Relaxed structures: AgCd2GaTe4

In AgCd2GaTe4, one Ga atom in 4 was replaced by Zn, In or Pb. All runs used one cell of 32 atoms, in which the atoms and the lattice relaxed.

AgCd2GaTe4 (I-42m), relaxed in r2SCAN+rVV10:
{"group": "I-42m", "cell": {"a": 6.428, "c": 12.525}, "sites": [["Ag", "2a", 0, 0, 0], ["Cd", "4d", 0, 0.5, 0.25], ["Ga", "2b", 0, 0, 0.5], ["Te", "8i", 0.2395, 0.2395, 0.6177]]}

Zn substituting for Ga in AgCd2GaTe4 (I-42m), 1 in 4, relaxed in r2SCAN:
{"group": "I-4m2", "cell": {"a": 9.073, "c": 25.505}, "sites": [["Ag", "4e", 0, 0, 0.2525], ["Ag", "4f", 0, 0.5, 0.5017], ["Cd", "16j", 0.2471, 0.2528, 0.8755], ["Ga", "2a", 0, 0, 0], ["Ga", "2c", 0, 0.5, 0.25], ["Ga", "2d", 0, 0.5, 0.75], ["Te", "8i", 0, 0.2395, 0.5592], ["Te", "8i", 0, 0.2404, 0.0588], ["Te", "8i", 0, 0.2579, 0.8077], ["Te", "8i", 0, 0.2622, 0.31], ["Zn", "2b", 0, 0, 0.5]]}

Zn substituting for Ga in AgCd2GaTe4 (I-42m), 1 in 4, relaxed in PBEsol:
{"group": "I-4m2", "cell": {"a": 8.959, "c": 25.347}, "sites": [["Ag", "4e", 0, 0, 0.2523], ["Ag", "4f", 0, 0.5, 0.5014], ["Cd", "16j", 0.247, 0.2529, 0.6244], ["Ga", "2a", 0, 0, 0], ["Ga", "2c", 0, 0.5, 0.25], ["Ga", "2d", 0, 0.5, 0.75], ["Te", "8i", 0, 0.2414, 0.5587], ["Te", "8i", 0, 0.2434, 0.0588], ["Te", "8i", 0, 0.2551, 0.8078], ["Te", "8i", 0, 0.2592, 0.31], ["Zn", "2b", 0, 0, 0.5]]}

Zn substituting for Ga in AgCd2GaTe4 (I-42m), 1 in 4, relaxed in r2SCAN+rVV10:
{"group": "I-4m2", "cell": {"a": 9.014, "c": 25.362}, "sites": [["Ag", "4e", 0, 0, 0.2528], ["Ag", "4f", 0, 0.5, 0.5017], ["Cd", "16j", 0.2468, 0.2528, 0.8755], ["Ga", "2a", 0, 0, 0], ["Ga", "2c", 0, 0.5, 0.25], ["Ga", "2d", 0, 0.5, 0.75], ["Te", "8i", 0, 0.2398, 0.5591], ["Te", "8i", 0, 0.241, 0.0587], ["Te", "8i", 0, 0.2572, 0.8076], ["Te", "8i", 0, 0.2619, 0.3101], ["Zn", "2b", 0, 0, 0.5]]}

Zn substituting for Ga in AgCd2GaTe4 (I-42m), 1 in 4, relaxed in HSE06:
{"group": "I-4m2", "cell": {"a": 9.13, "c": 25.328}, "sites": [["Ag", "4e", 0, 0, 0.2523], ["Ag", "4f", 0, 0.5, 0.5018], ["Cd", "16j", 0.2471, 0.2528, 0.6244], ["Ga", "2a", 0, 0, 0], ["Ga", "2c", 0, 0.5, 0.25], ["Ga", "2d", 0, 0.5, 0.75], ["Te", "8i", 0, 0.2395, 0.0589], ["Te", "8i", 0, 0.2398, 0.5594], ["Te", "8i", 0, 0.2588, 0.8078], ["Te", "8i", 0, 0.2628, 0.3099], ["Zn", "2b", 0, 0, 0.5]]}

In substituting for Ga in AgCd2GaTe4 (I-42m), 1 in 4, relaxed in r2SCAN:
{"group": "I-4m2", "cell": {"a": 9.174, "c": 25.384}, "sites": [["Ag", "4e", 0, 0, 0.2532], ["Ag", "4f", 0, 0.5, 0.0011], ["Cd", "16j", 0.2467, 0.2467, 0.8736], ["Ga", "2a", 0, 0, 0], ["Ga", "2c", 0, 0.5, 0.25], ["Ga", "2d", 0, 0.5, 0.75], ["In", "2b", 0, 0, 0.5], ["Te", "8i", 0, 0.2384, 0.059], ["Te", "8i", 0, 0.2511, 0.5628], ["Te", "8i", 0, 0.258, 0.8068], ["Te", "8i", 0, 0.2634, 0.3097]]}

In substituting for Ga in AgCd2GaTe4 (I-42m), 1 in 4, relaxed in PBEsol:
{"group": "I-4m2", "cell": {"a": 9.057, "c": 25.239}, "sites": [["Ag", "4e", 0, 0, 0.253], ["Ag", "4f", 0, 0.5, 0.001], ["Cd", "16j", 0.2467, 0.2468, 0.1263], ["Ga", "2a", 0, 0, 0], ["Ga", "2c", 0, 0.5, 0.25], ["Ga", "2d", 0, 0.5, 0.75], ["In", "2b", 0, 0, 0.5], ["Te", "8i", 0, 0.2415, 0.0589], ["Te", "8i", 0, 0.2538, 0.5627], ["Te", "8i", 0, 0.2552, 0.8068], ["Te", "8i", 0, 0.2604, 0.3096]]}

In substituting for Ga in AgCd2GaTe4 (I-42m), 1 in 4, relaxed in r2SCAN+rVV10:
{"group": "I-4m2", "cell": {"a": 9.117, "c": 25.222}, "sites": [["Ag", "4e", 0, 0, 0.2536], ["Ag", "4f", 0, 0.5, 0.0014], ["Cd", "16j", 0.2464, 0.2466, 0.8736], ["Ga", "2a", 0, 0, 0], ["Ga", "2c", 0, 0.5, 0.25], ["Ga", "2d", 0, 0.5, 0.75], ["In", "2b", 0, 0, 0.5], ["Te", "8i", 0, 0.2389, 0.059], ["Te", "8i", 0, 0.2518, 0.5628], ["Te", "8i", 0, 0.2573, 0.8066], ["Te", "8i", 0, 0.2631, 0.3098]]}

In substituting for Ga in AgCd2GaTe4 (I-42m), 1 in 4, relaxed in HSE06:
{"group": "I-4m2", "cell": {"a": 9.184, "c": 25.434}, "sites": [["Ag", "4e", 0, 0, 0.2528], ["Ag", "4f", 0, 0.5, 0.0009], ["Cd", "16j", 0.2469, 0.247, 0.1263], ["Ga", "2a", 0, 0, 0], ["Ga", "2c", 0, 0.5, 0.25], ["Ga", "2d", 0, 0.5, 0.75], ["In", "2b", 0, 0, 0.5], ["Te", "8i", 0, 0.2378, 0.0591], ["Te", "8i", 0, 0.2498, 0.5628], ["Te", "8i", 0, 0.2591, 0.807], ["Te", "8i", 0, 0.2639, 0.3096]]}

Pb substituting for Ga in AgCd2GaTe4 (I-42m), 1 in 4, relaxed in r2SCAN:
{"group": "I-4m2", "cell": {"a": 9.187, "c": 25.616}, "sites": [["Ag", "4e", 0, 0, 0.2571], ["Ag", "4f", 0, 0.5, 0.0036], ["Cd", "16j", 0.2423, 0.2448, 0.8722], ["Ga", "2a", 0, 0, 0], ["Ga", "2c", 0, 0.5, 0.25], ["Ga", "2d", 0, 0.5, 0.75], ["Pb", "2b", 0, 0, 0.5], ["Te", "8i", 0, 0.2369, 0.0596], ["Te", "8i", 0, 0.2543, 0.8041], ["Te", "8i", 0, 0.266, 0.3107], ["Te", "8i", 0, 0.2676, 0.5663]]}

Pb substituting for Ga in AgCd2GaTe4 (I-42m), 1 in 4, relaxed in PBEsol:
{"group": "I-4m2", "cell": {"a": 9.07, "c": 25.461}, "sites": [["Ag", "4e", 0, 0, 0.2565], ["Ag", "4f", 0, 0.5, 0.004], ["Cd", "16j", 0.2426, 0.2452, 0.8724], ["Ga", "2a", 0, 0, 0], ["Ga", "2c", 0, 0.5, 0.25], ["Ga", "2d", 0, 0.5, 0.75], ["Pb", "2b", 0, 0, 0.5], ["Te", "8i", 0, 0.2397, 0.0597], ["Te", "8i", 0, 0.2517, 0.8043], ["Te", "8i", 0, 0.2627, 0.3107], ["Te", "8i", 0, 0.2703, 0.5659]]}

Pb substituting for Ga in AgCd2GaTe4 (I-42m), 1 in 4, relaxed in r2SCAN+rVV10:
{"group": "I-4m2", "cell": {"a": 9.129, "c": 25.456}, "sites": [["Ag", "4e", 0, 0, 0.2578], ["Ag", "4f", 0, 0.5, 0.0045], ["Cd", "16j", 0.2417, 0.245, 0.8722], ["Ga", "2a", 0, 0, 0], ["Ga", "2c", 0, 0.5, 0.25], ["Ga", "2d", 0, 0.5, 0.75], ["Pb", "2b", 0, 0, 0.5], ["Te", "8i", 0, 0.2369, 0.0597], ["Te", "8i", 0, 0.2532, 0.8038], ["Te", "8i", 0, 0.2659, 0.311], ["Te", "8i", 0, 0.2688, 0.5662]]}

Pb substituting for Ga in AgCd2GaTe4 (I-42m), 1 in 4, relaxed in HSE06:
{"group": "I-4m2", "cell": {"a": 9.196, "c": 25.67}, "sites": [["Ag", "4e", 0, 0, 0.2564], ["Ag", "4f", 0, 0.5, 0.0034], ["Cd", "16j", 0.2427, 0.245, 0.8723], ["Ga", "2a", 0, 0, 0], ["Ga", "2c", 0, 0.5, 0.25], ["Ga", "2d", 0, 0.5, 0.75], ["Pb", "2b", 0, 0, 0.5], ["Te", "8i", 0, 0.2363, 0.0597], ["Te", "8i", 0, 0.2555, 0.8045], ["Te", "8i", 0, 0.2661, 0.5663], ["Te", "8i", 0, 0.2663, 0.3107]]}
